Relaxed crystal structures

Cr2AlC (P63/mmc), relaxed in LDA:
{"group": "P6_3/mmc", "cell": {"a": 2.79, "c": 12.477}, "sites": [["Cr", "4f", "1/3", "2/3", 0.0848], ["Al", "2d", "1/3", "2/3", 0.75], ["C", "2a", 0, 0, 0]]}

Ta2AlC (P63/mmc), relaxed in LDA:
{"group": "P6_3/mmc", "cell": {"a": 3.049, "c": 13.748}, "sites": [["Ta", "4f", "1/3", "2/3", 0.5901], ["Al", "2c", "1/3", "2/3", 0.25], ["C", "2a", 0, 0, 0]]}
